Relaxed structures from a DFT study of InP (F-43m); in shear on (001) along [110]

They can include metastable forms, forms that only their symmetry keeps from distorting, and reference structures, such as a clean host or a free molecule. Many lattices were held, and may come from another functional.

The crystal (InP), relaxed in r2SCAN with its shear strain held at 1.4% and its other strains free:
{"group": "Cm", "cell": {"a": 7.185, "b": 4.177, "c": 4.177, "beta": 124.74}, "sites": [["In", "2a", 0, 0, 0.9984], ["P", "2a", 0.25, 0.5, 0.2516]]}

The crystal (InP), relaxed in r2SCAN with its shear strain held at 3.5% and its other strains free:
{"group": "Cm", "cell": {"a": 7.12, "b": 4.175, "c": 4.171, "beta": 123.84}, "sites": [["In", "2a", 0.0002, 0, 0.9961], ["P", "2a", 0.2498, 0.5, 0.2539]]}

The crystal (InP), relaxed in r2SCAN with its shear strain held at 7% and its other strains free:
{"group": "Cm", "cell": {"a": 7.015, "b": 4.174, "c": 4.157, "beta": 122.25}, "sites": [["In", "2a", 0.0009, 0, 0.9926], ["P", "2a", 0.2491, 0.5, 0.2574]]}

The crystal (InP), relaxed in r2SCAN with its shear strain held at 10.5% and its other strains free:
{"group": "Cm", "cell": {"a": 6.924, "b": 4.171, "c": 4.133, "beta": 120.49}, "sites": [["In", "2a", 0.002, 0, 0.9895], ["P", "2a", 0.248, 0.5, 0.2605]]}

The crystal (InP), relaxed in r2SCAN with its shear strain held at 14% and its other strains free:
{"group": "Cm", "cell": {"a": 6.842, "b": 4.169, "c": 4.104, "beta": 118.61}, "sites": [["In", "2a", 0.0034, 0, 0.9866], ["P", "2a", 0.2466, 0.5, 0.2634]]}

The crystal (InP), relaxed in r2SCAN with its shear strain held at 17.5% and its other strains free:
{"group": "Cm", "cell": {"a": 6.776, "b": 4.164, "c": 4.067, "beta": 116.6}, "sites": [["In", "2a", 0.0052, 0, 0.9838], ["P", "2a", 0.2448, 0.5, 0.2662]]}

The crystal (InP), relaxed in r2SCAN with its shear strain held at 21% and its other strains free:
{"group": "Cm", "cell": {"a": 6.714, "b": 4.16, "c": 4.032, "beta": 114.57}, "sites": [["In", "2a", 0.0071, 0, 0.9812], ["P", "2a", 0.2429, 0.5, 0.2688]]}

The crystal (InP), relaxed in r2SCAN with its shear strain held at 24.5% and its other strains free:
{"group": "Cm", "cell": {"a": 6.666, "b": 4.155, "c": 3.994, "beta": 112.46}, "sites": [["In", "2a", 0.0094, 0, 0.9786], ["P", "2a", 0.2406, 0.5, 0.2714]]}

The crystal (InP), relaxed in r2SCAN with its shear strain held at 28% and its other strains free:
{"group": "Cm", "cell": {"a": 6.632, "b": 4.148, "c": 3.951, "beta": 110.27}, "sites": [["In", "2a", 0.012, 0, 0.9761], ["P", "2a", 0.238, 0.5, 0.2739]]}

The crystal (InP), relaxed in r2SCAN with its shear strain held at 35% and its other strains free:
{"group": "Cm", "cell": {"a": 6.604, "b": 4.123, "c": 3.875, "beta": 105.89}, "sites": [["In", "2a", 0.4822, 0.5, 0.0275], ["P", "2a", 0.2678, 0, 0.7225]]}

The crystal (InP), relaxed in r2SCAN with its shear strain held at 38.5% and its other strains free:
{"group": "Cm", "cell": {"a": 6.699, "b": 4.107, "c": 3.803, "beta": 103.19}, "sites": [["In", "2a", 0.4779, 0.5, 0.0244], ["P", "2a", 0.2721, 0, 0.7256]]}

The crystal (InP), relaxed in r2SCAN with its shear strain held at 31.5% and its other strains free:
{"group": "Cm", "cell": {"a": 6.618, "b": 4.135, "c": 3.912, "beta": 108.05}, "sites": [["In", "2a", 0.0148, 0, 0.9745], ["P", "2a", 0.2352, 0.5, 0.2755]]}

The crystal (InP), relaxed in PBEsol with its shear strain held at 1.4% and its other strains free:
{"group": "Cm", "cell": {"a": 7.152, "b": 4.158, "c": 4.157, "beta": 124.73}, "sites": [["In", "2a", 0, 0, 0.9983], ["P", "2a", 0.25, 0.5, 0.2517]]}

The crystal (InP), relaxed in PBEsol with its shear strain held at 3.5% and its other strains free:
{"group": "Cm", "cell": {"a": 7.086, "b": 4.156, "c": 4.152, "beta": 123.84}, "sites": [["In", "2a", 0.0002, 0, 0.996], ["P", "2a", 0.2498, 0.5, 0.254]]}

The crystal (InP), relaxed in PBEsol with its shear strain held at 7% and its other strains free:
{"group": "Cm", "cell": {"a": 6.982, "b": 4.155, "c": 4.138, "beta": 122.26}, "sites": [["In", "2a", 0.0009, 0, 0.9924], ["P", "2a", 0.2491, 0.5, 0.2576]]}

The crystal (InP), relaxed in PBEsol with its shear strain held at 10.5% and its other strains free:
{"group": "Cm", "cell": {"a": 6.89, "b": 4.152, "c": 4.113, "beta": 120.49}, "sites": [["In", "2a", 0.002, 0, 0.9891], ["P", "2a", 0.248, 0.5, 0.2609]]}

The crystal (InP), relaxed in PBEsol with its shear strain held at 14% and its other strains free:
{"group": "Cm", "cell": {"a": 6.806, "b": 4.15, "c": 4.083, "beta": 118.62}, "sites": [["In", "2a", 0.0035, 0, 0.9859], ["P", "2a", 0.2465, 0.5, 0.2641]]}

The crystal (InP), relaxed in PBEsol with its shear strain held at 17.5% and its other strains free:
{"group": "Cm", "cell": {"a": 6.734, "b": 4.147, "c": 4.048, "beta": 116.63}, "sites": [["In", "2a", 0.0053, 0, 0.9828], ["P", "2a", 0.2447, 0.5, 0.2672]]}

The crystal (InP), relaxed in PBEsol with its shear strain held at 21% and its other strains free:
{"group": "Cm", "cell": {"a": 6.675, "b": 4.143, "c": 4.004, "beta": 114.52}, "sites": [["In", "2a", 0.0075, 0, 0.9799], ["P", "2a", 0.2425, 0.5, 0.2701]]}

The crystal (InP), relaxed in PBEsol with its shear strain held at 24.5% and its other strains free:
{"group": "Cm", "cell": {"a": 6.624, "b": 4.137, "c": 3.96, "beta": 112.36}, "sites": [["In", "2a", 0.01, 0, 0.9766], ["P", "2a", 0.24, 0.5, 0.2734]]}

The crystal (InP), relaxed in PBEsol with its shear strain held at 28% and its other strains free:
{"group": "Cm", "cell": {"a": 6.578, "b": 4.129, "c": 3.914, "beta": 110.17}, "sites": [["In", "2a", 0.0125, 0, 0.9732], ["P", "2a", 0.2375, 0.5, 0.2768]]}

The crystal (InP), relaxed in PBEsol with its shear strain held at 35% and its other strains free:
{"group": "Cm", "cell": {"a": 6.507, "b": 4.078, "c": 3.814, "beta": 105.66}, "sites": [["In", "2a", 0.4818, 0.5, 0.0378], ["P", "2a", 0.2682, 0, 0.7122]]}

The crystal (InP), relaxed in PBEsol with its shear strain held at 33.25% and its other strains free:
{"group": "Cm", "cell": {"a": 6.532, "b": 4.099, "c": 3.846, "beta": 106.83}, "sites": [["In", "2a", 0.4833, 0.5, 0.0332], ["P", "2a", 0.2667, 0, 0.7168]]}

The crystal (InP), relaxed in PBEsol with its shear strain held at 30.21% and its other strains free:
{"group": "Cm", "cell": {"a": 6.559, "b": 4.118, "c": 3.886, "beta": 108.76}, "sites": [["In", "2a", 0.0143, 0, 0.9708], ["P", "2a", 0.2357, 0.5, 0.2792]]}

The crystal (InP), relaxed in PBEsol with its shear strain held at 31.5% and its other strains free:
{"group": "Cm", "cell": {"a": 6.549, "b": 4.112, "c": 3.869, "beta": 107.94}, "sites": [["In", "2a", 0.0153, 0, 0.9693], ["P", "2a", 0.2347, 0.5, 0.2807]]}

The crystal (InP), relaxed in RPBE with its shear strain held at 1.4% and its other strains free:
{"group": "Cm", "cell": {"a": 7.32, "b": 4.255, "c": 4.255, "beta": 124.74}, "sites": [["In", "2a", 0, 0, 0.9985], ["P", "2a", 0.25, 0.5, 0.2515]]}

The crystal (InP), relaxed in RPBE with its shear strain held at 3.5% and its other strains free:
{"group": "Cm", "cell": {"a": 7.252, "b": 4.256, "c": 4.249, "beta": 123.84}, "sites": [["In", "2a", 0.0003, 0, 0.9966], ["P", "2a", 0.2497, 0.5, 0.2534]]}

The crystal (InP), relaxed in RPBE with its shear strain held at 7% and its other strains free:
{"group": "Cm", "cell": {"a": 7.15, "b": 4.253, "c": 4.236, "beta": 122.25}, "sites": [["In", "2a", 0.0008, 0, 0.9934], ["P", "2a", 0.2492, 0.5, 0.2566]]}

The crystal (InP), relaxed in RPBE with its shear strain held at 10.5% and its other strains free:
{"group": "Cm", "cell": {"a": 7.054, "b": 4.254, "c": 4.216, "beta": 120.54}, "sites": [["In", "2a", 0.002, 0, 0.9907], ["P", "2a", 0.248, 0.5, 0.2593]]}

The crystal (InP), relaxed in RPBE with its shear strain held at 14% and its other strains free:
{"group": "Cm", "cell": {"a": 6.978, "b": 4.249, "c": 4.188, "beta": 118.66}, "sites": [["In", "2a", 0.0033, 0, 0.9883], ["P", "2a", 0.2467, 0.5, 0.2617]]}

The crystal (InP), relaxed in RPBE with its shear strain held at 17.5% and its other strains free:
{"group": "Cm", "cell": {"a": 6.908, "b": 4.248, "c": 4.158, "beta": 116.71}, "sites": [["In", "2a", 0.005, 0, 0.9859], ["P", "2a", 0.245, 0.5, 0.2641]]}

The crystal (InP), relaxed in RPBE with its shear strain held at 21% and its other strains free:
{"group": "Cm", "cell": {"a": 6.856, "b": 4.243, "c": 4.121, "beta": 114.63}, "sites": [["In", "2a", 0.0071, 0, 0.984], ["P", "2a", 0.2429, 0.5, 0.266]]}

The crystal (InP), relaxed in RPBE with its shear strain held at 24.5% and its other strains free:
{"group": "Cm", "cell": {"a": 6.811, "b": 4.24, "c": 4.087, "beta": 112.56}, "sites": [["In", "2a", 0.0094, 0, 0.9821], ["P", "2a", 0.2406, 0.5, 0.2679]]}

The crystal (InP), relaxed in RPBE with its shear strain held at 28% and its other strains free:
{"group": "Cm", "cell": {"a": 6.782, "b": 4.233, "c": 4.051, "beta": 110.42}, "sites": [["In", "2a", 0.0121, 0, 0.9808], ["P", "2a", 0.2379, 0.5, 0.2692]]}

The crystal (InP), relaxed in RPBE with its shear strain held at 31.5% and its other strains free:
{"group": "Cm", "cell": {"a": 6.785, "b": 4.224, "c": 4.025, "beta": 108.3}, "sites": [["In", "2a", 0.0152, 0, 0.9817], ["P", "2a", 0.2348, 0.5, 0.2683]]}

The crystal (InP), relaxed in RPBE with its shear strain held at 35% and its other strains free:
{"group": "Cm", "cell": {"a": 6.853, "b": 4.216, "c": 4.026, "beta": 106.27}, "sites": [["In", "2a", 0.4809, 0.5, 0.011], ["P", "2a", 0.2691, 0, 0.739]]}

The crystal (InP), relaxed in RPBE with its shear strain held at 33.25% and its other strains free:
{"group": "Cm", "cell": {"a": 6.795, "b": 4.22, "c": 4.015, "beta": 107.25}, "sites": [["In", "2a", 0.0168, 0, 0.9826], ["P", "2a", 0.2332, 0.5, 0.2674]]}

The crystal (InP), relaxed in RPBE with its shear strain held at 29.89% and its other strains free:
{"group": "Cm", "cell": {"a": 6.783, "b": 4.228, "c": 4.036, "beta": 109.26}, "sites": [["In", "2a", 0.0137, 0, 0.9811], ["P", "2a", 0.2363, 0.5, 0.2689]]}
